Relaxed structures from a DFT study of gaseous TiH3; name: titanium trihydride

They can include metastable forms and fragments. An ion may have rearranged or come apart. Learned potentials proposed many of the starting structures.

The neutral form of TiH3 (3 H and 1 Ti atoms, doublet), relaxed in ωB97X-D3(BJ):
4
pbc="F F F"
Ti -0.022 -0.06 -0.028
H -0.338 0.848 -1.47
H -1.208 -0.105 1.236
H 1.568 -0.684 0.263

The cation of TiH3 (3 H and 1 Ti atoms, charge +1, triplet), relaxed in ωB97X-D3(BJ):
4
pbc="F F F"
Ti -0.068 0.366 1.132
H 0.306 -0.028 -0.881
H -1.067 -0.864 0.536
H 0.829 0.526 -0.787

The anion of TiH3 (3 H and 1 Ti atoms, charge -1, triplet), relaxed in ωB97X-D3(BJ):
4
pbc="F F F"
Ti -0.011 0.027 -0.047
H -0.407 0.951 -1.666
H -1.214 -0.188 1.376
H 1.633 -0.79 0.337
